Relaxed crystal structures

Cd2AsI (I-42d), relaxed in HSE06+D3:
{"group": "I-42d", "cell": {"a": 6.359, "c": 12.808}, "sites": [["As", "4a", 0, 0, 0], ["I", "4b", 0, 0, 0.5], ["Cd", "8d", 0.1821, 0.25, 0.125]]}

KAg2As (I41/amd), relaxed in HSE06+D3:
{"group": "I4_1/amd", "origin": 2, "cell": {"a": 5.493, "c": 16.291}, "sites": [["K", "4a", 0, 0.75, 0.125], ["Ag", "8d", 0, 0, 0.5], ["As", "4b", 0, 0.25, 0.375]]}

CsAg2As (I41/amd), relaxed in HSE06+D3:
{"group": "I4_1/amd", "origin": 2, "cell": {"a": 5.804, "c": 15.875}, "sites": [["Cs", "4a", 0, 0.75, 0.125], ["Ag", "8d", 0, 0, 0.5], ["As", "4b", 0, 0.25, 0.375]]}

Hg2AsI (I-42d), relaxed in HSE06+D3:
{"group": "I-42d", "cell": {"a": 6.36, "c": 13.038}, "sites": [["As", "4a", 0, 0, 0], ["I", "4b", 0, 0, 0.5], ["Hg", "8d", 0.167, 0.25, 0.125]]}

Cd2AsBr (I-42d), relaxed in HSE06+D3:
{"group": "I-42d", "cell": {"a": 6.113, "c": 12.834}, "sites": [["As", "4a", 0, 0, 0], ["Br", "4b", 0, 0, 0.5], ["Cd", "8d", 0.201, 0.25, 0.125]]}

SrSnAs2 (I-42d), relaxed in HSE06+D3:
{"group": "I-42d", "cell": {"a": 7.351, "c": 8.324}, "sites": [["Sn", "4a", 0, 0, 0], ["Sr", "4b", 0, 0, 0.5], ["As", "8d", 0.1958, 0.25, 0.125]]}

Cd2AsI (I-42d), relaxed in PBEsol:
{"group": "I-42d", "cell": {"a": 6.395, "c": 12.872}, "sites": [["As", "4a", 0, 0, 0], ["I", "4b", 0, 0, 0.5], ["Cd", "8d", 0.1814, 0.25, 0.125]]}

Cd2AsI (Pmma), relaxed in HSE06+D3:
{"group": "Pmma", "cell": {"a": 7.354, "b": 4.662, "c": 7.304}, "sites": [["Cd", "2a", 0, 0, 0], ["Cd", "2f", 0.25, 0.5, 0.3768], ["As", "2e", 0.25, 0, 0.2374], ["I", "2f", 0.25, 0.5, 0.7648]]}

Cd2AsI (Pmc21), relaxed in HSE06+D3:
{"group": "Pmc2_1", "cell": {"a": 4.595, "b": 7.572, "c": 7.311}, "sites": [["Cd", "2a", 0, 0.0748, 0.917], ["Cd", "2b", 0.5, 0.3306, 0.3186], ["As", "2a", 0, 0.21, 0.2338], ["I", "2b", 0.5, 0.2916, 0.7334]]}

Cd2AsI (Pbam), relaxed in HSE06+D3:
{"group": "Pbam", "cell": {"a": 7.38, "b": 14.337, "c": 4.595}, "sites": [["Cd", "4g", 0.154, 0.2249, 0], ["Cd", "4h", 0.223, 0.9326, 0.5], ["As", "4g", 0.1394, 0.8683, 0], ["I", "4h", 0.1414, 0.6211, 0.5]]}
